Relaxed surfaces of UMg2Rh5 (I4/mmm)

Miller indices refer to the conventional cell with roughly a = 4.2 Å, c = 14.4 Å. A slab's termination, or an adsorbate's site, needn't be the most stable one. Unless it was free, the lattice is the bulk crystal's, which may come from another functional.

A (114) slab with Mg2 beyond the crystal's formula (12 Mg, 25 Rh and 5 U atoms, net moment 1.6 μB), relaxed in r2SCAN:
42
Lattice="5.8524 0 0 2.9262 9.2463 0 0 0 29.005" pbc="T T F"
Mg 5.852 3.904 8.058
Mg 2.926 0.923 9.837
Mg 5.852 0.928 9.778
Rh 5.852 5.519 10.045
U 2.926 5.699 9.986
Rh 4.365 7.773 10.028
Rh 7.34 7.773 10.028
Rh 1.483 3.217 10.066
Rh 4.369 3.217 10.066
Rh 1.46 1.337 12.189
Rh 4.392 1.337 12.189
U 5.852 3.684 12.22
Mg 2.926 8.313 12.191
Mg 5.852 8.299 12.192
Rh 2.926 3.667 12.341
Rh 4.416 5.996 12.331
Rh 7.288 5.996 12.331
Rh 4.375 8.75 14.441
Rh 7.329 8.75 14.441
U 2.926 1.838 14.503
Rh 5.852 1.838 14.503
Mg 2.926 6.443 14.477
Mg 5.852 6.479 14.528
Rh 1.449 4.172 14.565
Rh 4.403 4.172 14.565
Rh 2.926 0.008 16.664
Rh 4.362 6.926 16.674
Rh 7.343 6.926 16.674
Rh 1.46 2.338 16.816
Rh 4.392 2.338 16.816
Mg 2.926 4.623 16.813
Mg 5.852 4.609 16.814
U 2.926 9.238 16.785
Rh 1.483 0.459 18.939
Rh 4.369 0.459 18.939
Rh 4.414 5.149 18.977
Rh 7.291 5.149 18.977
U 5.852 7.223 19.019
Rh 2.926 7.403 18.96
Mg 5.852 2.748 19.227
Mg 2.926 2.753 19.168
Mg 2.926 9.018 20.947

A (114) slab (10 Mg, 25 Rh and 5 U atoms, net moment 1.1 μB), relaxed in r2SCAN:
40
Lattice="5.8524 0 0 2.9262 9.2463 0 0 0 24.5241" pbc="T T F"
Mg 2.918 8.338 7.604
Mg 5.849 8.309 7.555
U 5.881 3.785 7.705
Rh 1.441 1.407 7.825
Rh 4.355 1.408 7.845
Rh 4.451 5.832 7.763
Rh 7.316 5.937 7.806
Rh 2.863 3.64 7.901
Mg 2.939 6.445 9.938
Rh 4.387 8.732 9.94
Rh 7.317 8.723 9.935
U 2.928 1.812 10.028
Mg 5.856 6.463 9.952
Rh 5.855 1.833 10.058
Rh 1.462 4.169 10.095
Rh 4.389 4.153 10.084
Rh 4.388 6.899 12.196
Rh 7.316 6.897 12.199
Rh 1.463 2.321 12.325
Rh 4.391 2.319 12.328
Mg 2.932 4.612 12.264
Mg 5.847 4.605 12.26
U 2.926 9.232 12.262
Rh 5.852 9.232 12.262
Rh 7.317 5.049 14.429
Rh 4.39 5.064 14.441
Rh 2.924 7.385 14.466
U 5.851 7.406 14.496
Rh 1.461 0.495 14.589
Rh 4.391 0.485 14.584
Mg 2.923 2.755 14.572
Mg 5.84 2.772 14.586
Rh 5.916 5.578 16.623
Rh 1.463 3.28 16.718
Rh 4.424 7.81 16.68
Rh 7.338 7.811 16.699
Rh 4.328 3.385 16.761
U 2.898 5.433 16.819
Mg 5.86 0.879 16.92
Mg 2.929 0.909 16.969

A (114) slab with Mg4 beyond the crystal's formula (12 Mg, 20 Rh and 4 U atoms), relaxed in r2SCAN:
36
Lattice="5.8524 0 0 2.9262 9.2463 0 0 0 26.755" pbc="T T F"
Mg 5.852 8.514 7.813
Mg 5.852 0.407 8.041
Mg 2.926 6.482 9.721
Mg 5.852 6.397 9.903
Rh 1.516 3.992 9.977
Rh 4.336 3.992 9.977
Rh 4.431 8.752 9.952
Rh 7.274 8.752 9.952
U 2.926 1.977 10.118
Rh 5.852 1.789 10.206
Mg 5.852 4.568 12.118
Rh 2.926 0.016 12.241
Mg 2.926 4.63 12.153
Rh 4.384 6.91 12.16
Rh 7.321 6.91 12.16
U 2.926 9.235 12.272
Rh 1.443 2.321 12.437
Rh 4.409 2.321 12.437
Rh 4.409 5.044 14.318
Rh 7.296 5.044 14.318
Rh 2.926 7.35 14.514
U 5.852 7.377 14.483
Rh 1.468 0.456 14.595
Rh 4.384 0.456 14.595
Mg 2.926 2.736 14.602
Mg 5.852 2.798 14.637
Rh 5.852 5.576 16.549
U 2.926 5.389 16.637
Rh 1.516 3.373 16.778
Rh 4.336 3.373 16.778
Rh 4.347 7.86 16.803
Rh 7.357 7.86 16.803
Mg 5.852 0.969 16.852
Mg 2.926 0.884 17.034
Mg 5.852 6.959 18.714
Mg 2.926 8.098 18.942

A (114) slab with Mg6Rh2 beyond the crystal's formula (22 Mg, 42 Rh and 8 U atoms), relaxed in r2SCAN:
72
Lattice="9.6983 0 0 -3.5316 11.1593 0 0 0 26.755" pbc="T T F"
Mg 8.343 2.632 7.777
Mg -1.693 5.851 8.026
Mg -3.25 11.136 8.089
Rh 0.565 4.446 8.182
Mg 5.301 4.769 9.74
Mg 6.126 1.948 9.829
Mg 4.382 7.532 9.751
Mg 3.519 10.316 9.77
Rh 7.928 4.037 9.948
Rh 8.731 1.231 9.98
Rh 3.423 2.637 9.991
Rh 2.596 5.445 9.986
Rh 1.697 8.252 10.026
Rh 0.746 10.891 10.021
U 1.051 3.265 10.076
Rh -0.06 6.286 10.111
Rh 7.01 6.929 10.099
U -0.748 8.942 10.096
Rh 6.148 9.577 10.127
Rh 1.722 0.476 10.154
Mg 4.375 1.377 12.132
Rh 6.15 3.48 12.091
Mg 3.537 4.198 12.14
Rh 5.227 6.291 12.12
Mg 2.602 6.968 12.137
Rh 7.012 0.685 12.171
U -1.752 5.59 12.236
Rh 4.369 9.032 12.194
Mg 1.763 9.754 12.213
Rh 8.811 2.772 12.291
U 6.156 11.145 12.281
Rh 1.782 2.083 12.379
Rh 0.879 4.909 12.373
Rh 0.007 7.656 12.426
Rh 7.03 8.356 12.429
Rh -0.888 10.472 12.442
Rh 4.378 2.91 14.313
Rh 6.159 5.026 14.326
Rh 3.483 5.726 14.329
Rh 5.24 0.139 14.376
Rh 2.612 8.473 14.382
U 7.033 2.237 14.474
Mg 1.728 3.628 14.542
U 5.243 7.792 14.519
Rh 4.378 10.609 14.464
Mg 2.648 0.846 14.623
Rh 0.01 1.537 14.584
Rh -0.879 4.35 14.561
Mg 0.889 6.413 14.618
Rh -1.736 7.09 14.635
Mg -0.046 9.184 14.615
Rh -2.659 9.902 14.664
Rh 5.3 1.746 16.601
Rh 7.041 3.805 16.628
Rh 3.55 7.096 16.644
Rh 2.745 2.49 16.734
U 4.239 4.44 16.659
Rh 1.794 5.13 16.729
Rh 6.179 6.453 16.656
U 2.44 10.117 16.679
Rh 7.989 0.991 16.775
Rh 0.895 7.937 16.769
Rh 5.261 9.345 16.807
Rh 0.067 10.745 16.764
Mg 0.896 0.275 16.926
Mg -0.029 3.065 16.985
Mg -0.891 5.85 17.004
Mg -1.81 8.613 17.015
Rh 2.926 8.936 18.573
Mg 6.74 2.246 18.666
Mg 5.184 7.531 18.729
Mg 4.846 10.749 18.978

A (114) slab with Mg2Rh3U beyond the crystal's formula (10 Mg, 23 Rh and 5 U atoms), relaxed in r2SCAN:
38
Lattice="5.8524 0 0 2.9262 9.2463 0 0 0 24.5241" pbc="T T F"
U 5.499 4.267 7.515
Rh 1.168 2.578 7.601
Rh 3.281 4.355 7.722
Rh 7.034 6.005 7.65
Mg 5.836 8.484 7.692
Mg 0.064 0.052 7.868
Rh 3.904 1.723 8.033
Mg 2.947 6.48 9.732
Rh 7.286 8.72 9.917
Rh 1.453 4.189 9.972
Mg 5.846 6.468 9.983
Rh 4.383 8.729 10.011
Rh 5.866 1.823 10.085
Rh 4.381 4.145 10.14
U 2.875 1.875 10.156
Rh 4.353 6.868 12.125
Rh 7.344 6.895 12.16
Mg 2.894 4.62 12.254
Mg 5.885 4.598 12.27
U 2.926 9.232 12.262
Rh 5.852 9.232 12.262
Rh 1.434 2.323 12.364
Rh 4.426 2.35 12.399
Rh 4.398 5.073 14.384
U 5.904 7.342 14.368
Rh 2.912 7.395 14.439
Rh 4.395 0.489 14.513
Mg 2.933 2.749 14.541
Rh 1.492 0.498 14.607
Rh 7.326 5.028 14.552
Mg 5.831 2.737 14.792
Rh 4.875 7.495 16.491
Mg 8.715 9.166 16.656
Mg 2.942 0.734 16.832
Rh 5.497 4.863 16.802
Rh 1.744 3.213 16.874
Rh 7.61 6.639 16.923
U 3.28 4.951 17.009

A (114) slab with Mg4Rh4 beyond the crystal's formula (20 Mg, 44 Rh and 8 U atoms, net moment 5 μB), relaxed in r2SCAN:
72
Lattice="5.8524 0 0 0 18.4926 0 0 0 26.7895" pbc="T T F"
Mg 0 8.908 7.736
Mg 2.926 8.974 7.861
Rh 1.431 11.08 8.147
Rh 4.422 11.08 8.147
Mg 0 6.448 9.798
Mg 2.926 6.445 9.789
Mg 0 15.712 9.796
Mg 2.926 15.719 9.81
U 2.926 1.888 10.045
Rh 1.518 3.946 9.953
Rh 4.335 3.946 9.953
Rh 1.439 8.743 9.992
Rh 4.413 8.743 9.992
U 0 11.245 10.144
Rh 1.471 13.358 10.056
Rh 4.382 13.358 10.056
Rh 1.492 18.077 10.092
Rh 4.361 18.077 10.092
Rh 0 1.762 10.195
Rh 2.926 11.034 10.349
Mg 0 4.579 12.079
Mg 2.926 4.61 12.109
Rh 1.462 6.906 12.12
Rh 4.39 6.906 12.12
Mg 2.926 13.834 12.198
Mg 0 13.882 12.208
Rh 1.477 16.126 12.153
Rh 4.376 16.126 12.153
Rh 2.926 0 12.349
U 2.926 9.232 12.324
U 0 18.47 12.314
Rh 1.469 2.328 12.385
Rh 4.383 2.328 12.385
Rh 0 9.237 12.358
Rh 1.462 11.581 12.504
Rh 4.39 11.581 12.504
Rh 1.464 5.031 14.286
Rh 4.389 5.031 14.286
Rh 2.926 7.375 14.431
Rh 1.457 14.284 14.404
Rh 4.395 14.284 14.404
Rh 0 16.612 14.441
U 0 7.38 14.465
U 2.926 16.634 14.475
Rh 1.449 0.486 14.637
Rh 4.403 0.486 14.637
Mg 2.926 2.73 14.581
Mg 0 2.778 14.592
Rh 1.464 9.705 14.67
Rh 4.389 9.705 14.67
Mg 0 12.002 14.681
Mg 2.926 12.033 14.71
Rh 0 5.577 16.441
U 2.926 5.367 16.646
Rh 2.926 14.85 16.595
Rh 1.456 3.254 16.734
Rh 4.397 3.254 16.734
U 0 14.724 16.745
Rh 1.434 17.028 16.697
Rh 4.418 17.028 16.697
Rh 1.487 7.869 16.798
Rh 4.366 7.869 16.798
Rh 1.409 12.666 16.836
Rh 4.444 12.666 16.836
Mg 0 0.893 16.98
Mg 2.926 0.9 16.994
Mg 0 10.167 17.001
Mg 2.926 10.164 16.991
Rh 1.495 5.532 18.642
Rh 4.357 5.532 18.642
Mg 0 7.638 18.929
Mg 2.926 7.704 19.054

A (114) slab with Mg2Rh4U2 beyond the crystal's formula (18 Mg, 44 Rh and 10 U atoms, net moment 3.4 μB), relaxed in r2SCAN:
72
Lattice="9.6983 0 0 -3.5316 11.1593 0 0 0 24.5241" pbc="T T F"
U 4.121 1.482 7.48
Mg 8.226 2.488 7.552
Rh 5.445 3.316 7.638
U 1.881 6.728 7.647
Rh -0.567 10.763 7.599
Rh 2.861 4.631 7.7
Rh 1.554 8.935 7.715
Mg 7.487 5.703 7.788
Rh 1.304 2.086 7.947
Rh 0.174 4.559 7.868
Mg -3.265 10.788 7.916
Rh -1.028 8.111 8.147
Mg 3.568 10.316 9.65
Rh 8.852 1.21 9.839
Rh 7.869 4.036 9.787
Mg 5.257 4.833 9.825
Mg 6.242 1.966 9.874
Rh 3.537 2.723 9.876
Mg 4.415 7.556 9.892
Rh 1.002 10.996 9.974
Rh 1.845 0.466 10.123
U 0.901 3.405 10.053
Rh -0.045 6.202 10.074
Rh 7.01 6.863 10.123
Rh 2.642 5.511 10.157
Rh 1.822 8.267 10.246
Rh 6.137 9.593 10.176
U -0.817 8.973 10.276
Rh 7.019 0.638 12.036
Rh 6.11 3.513 12.04
Mg 4.367 1.367 12.124
Rh 8.8 2.801 12.073
Mg 3.513 4.166 12.183
Rh 5.232 6.263 12.189
Rh 4.33 9.035 12.187
Rh 1.809 2.116 12.337
Rh 0.907 4.888 12.335
U 7.919 5.575 12.262
Mg 2.626 6.985 12.341
U 6.153 11.155 12.262
Mg 1.772 9.784 12.401
Rh 0.03 7.638 12.484
Rh 7.038 8.35 12.451
Rh -0.879 10.512 12.488
U 6.957 2.177 14.248
Rh 0.003 1.558 14.348
Rh 4.317 2.883 14.278
Rh -0.871 4.288 14.402
Rh 3.497 5.64 14.367
Rh 4.295 10.685 14.401
Rh 5.138 0.155 14.55
Rh 6.185 4.949 14.45
U 5.238 7.745 14.471
Mg 1.725 3.594 14.633
Rh 2.603 8.428 14.648
Mg 0.882 6.318 14.699
Rh -1.729 7.114 14.737
Mg -0.102 9.185 14.65
Rh -2.712 9.94 14.685
Mg 2.571 0.834 14.874
Rh 7.168 3.04 16.377
Mg 9.404 0.362 16.608
Rh 4.835 9.064 16.577
Mg -1.347 5.447 16.736
Rh 5.966 6.592 16.656
Rh 4.585 2.216 16.809
Rh 3.278 6.519 16.824
Rh 6.707 0.388 16.925
U 4.258 4.423 16.877
Rh 0.694 7.835 16.886
Mg -2.087 8.663 16.973
U 2.019 9.669 17.044

A (114) slab with Mg2Rh4U2 beyond the crystal's formula (18 Mg, 44 Rh and 10 U atoms), relaxed in r2SCAN:
72
Lattice="5.8524 0 0 0 18.4926 0 0 0 26.7895" pbc="T T F"
Rh 1.786 11.936 7.609
U 3.84 12.751 7.571
Rh 5.747 13.847 7.738
Mg 2.837 9.437 7.994
Rh 5.588 10.294 8.142
Mg 5.793 6.553 9.823
Mg 0.013 15.937 9.753
Mg 2.962 15.904 9.765
Rh 4.117 3.821 9.893
Mg 2.902 6.54 9.856
U 2.694 2.011 9.976
Rh 0.397 2.17 10.043
Rh 1.488 13.54 9.992
Rh 1.42 8.77 10.096
Rh 4.37 8.766 10.105
Rh 2.918 11.171 10.116
Rh 4.417 13.578 10.114
Rh 1.531 18.211 10.099
U 0.037 11.245 10.228
Rh 4.431 18.423 10.163
Mg 5.849 4.528 12.025
Rh 1.482 16.173 12.055
Rh 4.391 16.2 12.068
Mg 2.906 4.593 12.171
Rh 1.428 6.865 12.168
Rh 4.396 6.864 12.166
Mg 2.94 13.903 12.2
Mg 5.851 13.95 12.233
U 0.006 0.025 12.346
Rh 4.393 2.264 12.295
U 2.931 9.268 12.256
Rh 0.003 9.217 12.422
Rh 1.488 11.639 12.42
Rh 4.378 11.626 12.429
Rh 1.447 2.308 12.489
Rh 2.894 18.474 12.464
Rh 1.479 14.304 14.3
Rh 0.032 16.63 14.325
Rh 1.439 4.973 14.37
Rh 4.401 4.986 14.361
Rh 2.923 7.395 14.367
U 2.92 16.587 14.444
U 5.847 7.344 14.534
Rh 4.386 14.348 14.494
Mg 2.927 2.662 14.556
Mg 5.838 2.709 14.589
Rh 1.498 9.747 14.622
Rh 4.383 9.748 14.623
Mg 0.02 12.019 14.619
Rh 1.444 0.439 14.735
Rh 4.388 0.412 14.722
Mg 2.929 12.084 14.764
U 2.889 5.367 16.562
Rh 4.347 16.682 16.627
Rh 4.362 3.034 16.675
Rh 0.009 5.441 16.674
Rh 1.506 7.842 16.693
Rh 4.409 7.846 16.684
Rh 2.53 14.442 16.746
Rh 1.395 16.893 16.69
Rh 1.439 3.072 16.797
U 0.232 14.601 16.814
Mg 0.025 10.072 16.933
Rh 4.661 12.79 16.897
Mg 2.913 0.675 17.036
Mg 5.816 0.707 17.025
Mg 2.986 10.059 16.967
Rh 3.19 6.318 18.648
Mg 0.089 7.174 18.796
Rh 3.032 2.765 19.051
U 4.938 3.861 19.218
Rh 1.14 4.676 19.18

A (114) slab with Mg4Rh4 beyond the crystal's formula (20 Mg, 44 Rh and 8 U atoms, net moment 3.2 μB), relaxed in r2SCAN:
72
Lattice="5.8524 0 0 0 18.4926 0 0 0 24.5241" pbc="T T F"
Mg 0 8.744 7.647
Mg 2.926 17.648 7.58
Mg 2.926 8.771 7.723
Mg 0 17.663 7.675
U 2.926 13.192 7.828
Rh 1.52 15.246 7.808
Rh 4.333 15.246 7.808
Rh 1.474 10.938 7.906
Rh 4.378 10.938 7.906
Rh 1.484 1.419 7.996
Rh 4.368 1.419 7.996
Rh 0 13.098 8.044
Mg 0 6.41 9.758
Mg 2.926 6.399 9.756
U 2.926 1.909 9.932
Rh 1.467 4.007 9.939
Rh 4.385 4.007 9.939
Rh 1.451 8.729 9.912
Rh 4.402 8.729 9.912
Mg 0 15.677 9.958
Mg 2.926 15.725 9.99
Rh 1.474 17.953 9.961
Rh 4.379 17.953 9.961
Rh 0 1.733 10.21
U 0 11.137 10.156
Rh 2.926 11.057 10.215
Rh 1.482 13.445 10.236
Rh 4.371 13.445 10.236
Mg 0 4.567 12.082
Mg 2.926 4.594 12.083
Rh 1.462 6.88 12.066
Rh 4.39 6.88 12.066
Rh 1.471 16.153 12.162
Rh 4.381 16.153 12.162
Rh 0 9.232 12.262
U 2.926 9.232 12.262
U 0 18.478 12.262
Rh 2.926 18.478 12.262
Rh 1.471 2.311 12.362
Rh 4.381 2.311 12.362
Mg 0 13.897 12.442
Mg 2.926 13.87 12.441
Rh 1.462 11.584 12.458
Rh 4.39 11.584 12.458
Rh 1.482 5.019 14.288
Rh 4.371 5.019 14.288
Rh 2.926 7.407 14.309
Rh 0 16.731 14.314
U 0 7.327 14.369
Mg 2.926 2.739 14.534
Rh 1.474 0.511 14.563
Rh 4.379 0.511 14.563
Mg 0 2.787 14.566
Rh 1.451 9.735 14.612
Rh 4.402 9.735 14.612
Rh 1.467 14.457 14.585
Rh 4.385 14.457 14.585
U 2.926 16.555 14.592
Mg 0 12.054 14.766
Mg 2.926 12.065 14.768
Rh 0 5.366 16.48
Rh 1.484 17.045 16.528
Rh 4.368 17.045 16.528
Rh 1.474 7.526 16.618
Rh 4.378 7.526 16.618
Rh 1.52 3.218 16.716
Rh 4.333 3.218 16.716
U 2.926 5.272 16.696
Mg 0 0.801 16.849
Mg 2.926 9.693 16.801
Mg 2.926 0.816 16.945
Mg 0 9.72 16.877

A (114) slab with Mg4Rh3U beyond the crystal's formula (12 Mg, 23 Rh and 5 U atoms, net moment 0.7 μB), relaxed in r2SCAN:
40
Lattice="5.8524 0 0 2.9262 9.2463 0 0 0 29.005" pbc="T T F"
Mg 5.837 3.992 8.113
Mg 5.868 1.205 9.865
Mg 2.923 1.269 9.909
U 2.593 6.098 9.876
Rh 4.154 7.783 9.9
Rh 6.103 5.863 9.972
Rh 1.508 3.464 10.147
Rh 4.412 3.515 10.198
Mg 5.877 8.256 12.013
Rh 1.463 1.332 12.165
Rh 4.39 1.364 12.173
Rh 4.383 5.963 12.215
Mg 2.931 8.352 12.182
U 5.857 3.721 12.313
Rh 7.323 6.003 12.402
Rh 2.885 3.64 12.465
Rh 7.315 8.737 14.333
Rh 4.397 8.742 14.365
U 2.926 1.838 14.503
Rh 5.852 1.838 14.503
Mg 2.967 6.446 14.503
Mg 5.812 6.476 14.502
Rh 4.382 4.18 14.64
Rh 1.464 4.185 14.672
Rh 2.967 0.035 16.54
Rh 7.308 6.919 16.603
U 2.922 9.201 16.692
Rh 1.462 2.312 16.832
Rh 4.39 2.344 16.84
Mg 5.848 4.57 16.823
Rh 4.395 6.959 16.79
Mg 2.901 4.666 16.992
Rh 1.44 0.161 18.808
Rh 4.345 0.211 18.858
Rh 2.676 7.059 19.033
Mg 2.929 2.406 19.096
Mg 5.837 2.47 19.14
Rh 4.624 5.139 19.105
U 6.185 6.824 19.129
Mg 2.942 8.93 20.892

A (114) slab with Mg4Rh2 beyond the crystal's formula (12 Mg, 22 Rh and 4 U atoms), relaxed in r2SCAN:
38
Lattice="5.8524 0 0 2.9262 9.2463 0 0 0 26.7895" pbc="T T F"
Mg 5.754 8.7 7.822
Mg 5.675 0.306 8.017
Rh 1.858 1.935 8.18
Mg 2.909 6.479 9.721
Mg 5.833 6.418 9.87
Rh 1.468 4.108 10.028
Rh 4.353 4.099 10.009
Rh 7.262 8.698 10.019
Rh 4.378 8.763 10.008
U 3.066 1.968 10.12
Rh 5.826 1.831 10.202
Mg 2.925 4.627 12.17
Mg 5.846 4.575 12.15
Rh 4.384 6.914 12.153
Rh 7.316 6.877 12.16
U 2.926 9.239 12.294
Rh 5.873 9.223 12.34
Rh 4.403 2.316 12.427
Rh 1.455 2.316 12.456
Rh 4.397 5.049 14.334
Rh 7.302 5.049 14.362
Rh 2.906 7.389 14.45
U 5.853 7.373 14.496
Rh 1.468 0.451 14.637
Rh 4.389 0.488 14.629
Mg 2.927 2.739 14.619
Mg 5.859 2.79 14.639
Rh 5.879 5.534 16.588
U 2.787 5.397 16.67
Rh 1.5 3.266 16.781
Rh 4.384 3.257 16.761
Rh 4.4 7.849 16.782
Rh 7.369 7.914 16.771
Mg 5.872 0.948 16.92
Mg 2.943 0.886 17.069
Rh 3.995 5.43 18.61
Mg 6.03 7.06 18.773
Mg 3.025 7.912 18.968

A (114) slab with Rh6U2 beyond the crystal's formula (16 Mg, 46 Rh and 10 U atoms, net moment 0.9 μB), relaxed in r2SCAN:
72
Lattice="5.8524 0 0 0 18.4926 0 0 0 26.7895" pbc="T T F"
Rh 4.087 11.382 7.513
Rh 0.304 13.272 7.685
U 2.478 12.839 7.868
Rh 0.899 10.427 8.131
Mg 0.004 15.828 9.686
Mg 2.976 6.443 9.793
Mg 2.947 15.851 9.818
Mg 0.057 6.462 9.85
Rh 4.368 13.488 9.856
U 3.001 1.971 10.004
Rh 1.575 3.998 10.051
Rh 4.428 4.129 10.099
Rh 1.537 8.703 10.117
Rh 4.413 8.761 10.053
Rh 2.993 11.075 10.057
U 5.837 11.109 10.129
Rh 1.498 13.591 10.1
Rh 1.452 18.136 10.128
Rh 4.372 18.146 10.097
Rh 5.811 1.851 10.216
Rh 1.488 16.131 12.126
Rh 4.417 16.148 12.123
Mg 0.05 4.589 12.214
Mg 2.968 4.615 12.241
Rh 1.505 6.874 12.208
Rh 4.436 6.874 12.171
U 2.964 9.227 12.244
Mg 2.988 13.864 12.183
Mg 5.843 13.884 12.19
U 0.026 0 12.331
Rh 1.504 11.593 12.348
Rh 4.427 11.579 12.323
Rh 1.497 2.316 12.404
Rh 4.414 2.334 12.431
Rh 0.048 9.198 12.376
Rh 2.955 18.482 12.379
Rh 4.43 5.019 14.442
Rh 2.974 7.414 14.413
Rh 1.488 14.278 14.358
Rh 4.423 14.295 14.386
Rh 0.028 16.623 14.411
Rh 1.501 5.033 14.467
U 0.038 7.385 14.546
Mg 0.042 11.997 14.549
U 2.952 16.612 14.458
Mg 0.062 2.748 14.607
Mg 2.916 2.728 14.6
Rh 1.51 9.738 14.618
Rh 4.431 9.738 14.582
Mg 2.976 12.023 14.576
Rh 1.49 0.464 14.666
Rh 4.414 0.481 14.663
Rh 2.884 14.76 16.573
Rh 4.424 3.021 16.69
Rh 0.066 5.537 16.732
U 2.91 5.503 16.66
Rh 1.487 7.851 16.736
Rh 4.463 7.908 16.672
Rh 1.502 12.483 16.691
Rh 4.502 12.614 16.739
Rh 1.446 16.959 16.692
Rh 4.378 16.968 16.662
U 0.075 14.641 16.785
Rh 1.442 3.124 16.933
Mg 2.983 10.15 16.939
Mg 0.02 0.761 16.971
Mg 0.05 10.169 16.997
Mg 2.93 0.784 17.103
Rh 3.826 6.185 18.658
U 5.404 3.773 18.922
Rh 3.231 3.34 19.104
Rh 1.161 5.23 19.276

A (114) slab with Rh7U beyond the crystal's formula (8 Mg, 27 Rh and 5 U atoms, net moment 3.3 μB), relaxed in r2SCAN:
40
Lattice="5.8524 0 0 2.9262 9.2463 0 0 0 24.5241" pbc="T T F"
Mg 5.852 8.197 7.51
U 5.852 3.678 7.741
Rh 4.419 5.695 7.69
Rh 7.286 5.695 7.69
Rh 2.926 8.134 7.798
Rh 1.381 1.262 7.856
Rh 4.472 1.262 7.856
Rh 2.926 3.45 7.928
Mg 2.926 6.437 9.862
Mg 5.852 6.425 9.885
U 2.926 1.798 10.047
Rh 4.396 8.71 9.973
Rh 7.309 8.71 9.973
Rh 5.852 1.847 10.105
Rh 1.469 4.149 10.078
Rh 4.383 4.149 10.078
Rh 4.39 6.891 12.161
Rh 7.314 6.891 12.161
Mg 2.926 4.619 12.269
Mg 5.852 4.598 12.255
U 2.926 9.232 12.262
Rh 5.852 9.232 12.262
Rh 1.464 2.326 12.363
Rh 4.388 2.326 12.363
Rh 4.395 5.069 14.446
Rh 7.31 5.069 14.446
Rh 2.926 7.371 14.419
U 5.852 7.42 14.477
Rh 1.469 0.508 14.551
Rh 4.383 0.508 14.551
Mg 2.926 2.793 14.639
Mg 5.852 2.781 14.662
Rh 5.852 5.768 16.596
Rh 5.852 1.084 16.726
Rh 4.307 7.956 16.668
Rh 7.398 7.956 16.668
Rh 1.493 3.522 16.834
Rh 4.36 3.522 16.834
U 2.926 5.539 16.783
Mg 2.926 1.021 17.014
